Relaxed crystal structures

VO(PO4) (P4/nmm), relaxed in r2SCAN+U:
{"group": "P4/nmm", "origin": 2, "cell": {"a": 6.181, "c": 4.317}, "sites": [["V", "2c", 0.25, 0.25, 0.6166], ["P", "2b", 0.75, 0.25, 0.5], ["O", "8i", 0.25, 0.5486, 0.7087], ["O", "2c", 0.25, 0.25, 0.2541]]}

V2O(PO4)2F2 (I4mm), relaxed in r2SCAN+U:
{"group": "I4mm", "cell": {"a": 6.19, "c": 11.155}, "sites": [["V", "2a", 0, 0, 0.2076], ["V", "2a", 0, 0, 0.8403], ["P", "4b", 0, 0.5, 0.2565], ["O", "8d", 0.301, 0, 0.176], ["O", "8d", 0.3011, 0, 0.8399], ["O", "2a", 0, 0, 0.347], ["F", "2a", 0, 0, 0.0004], ["F", "2a", 0, 0, 0.6823]]}

V3(P2O7)F2 (P-3m1), relaxed in r2SCAN+U:
{"group": "P-3m1", "cell": {"a": 5.809, "c": 6.411}, "sites": [["V", "3e", 0.5, 0, 0], ["P", "2c", 0, 0, 0.2557], ["O", "1b", 0, 0, 0.5], ["O", "6i", 0.146, 0.854, 0.1879], ["F", "2d", "1/3", "2/3", 0.8172]]}

V4O9F2 (I4mm), relaxed in r2SCAN+U:
{"group": "I4mm", "cell": {"a": 6.508, "c": 11.498}, "sites": [["V", "2a", 0, 0, 0], ["V", "2a", 0, 0, 0.3575], ["V", "4b", 0, 0.5, 0.4119], ["O", "2a", 0, 0, 0.4937], ["O", "8d", 0.2846, 0, 0.9985], ["O", "8d", 0.2865, 0, 0.3271], ["F", "2a", 0, 0, 0.1562], ["F", "2a", 0, 0, 0.8451]]}
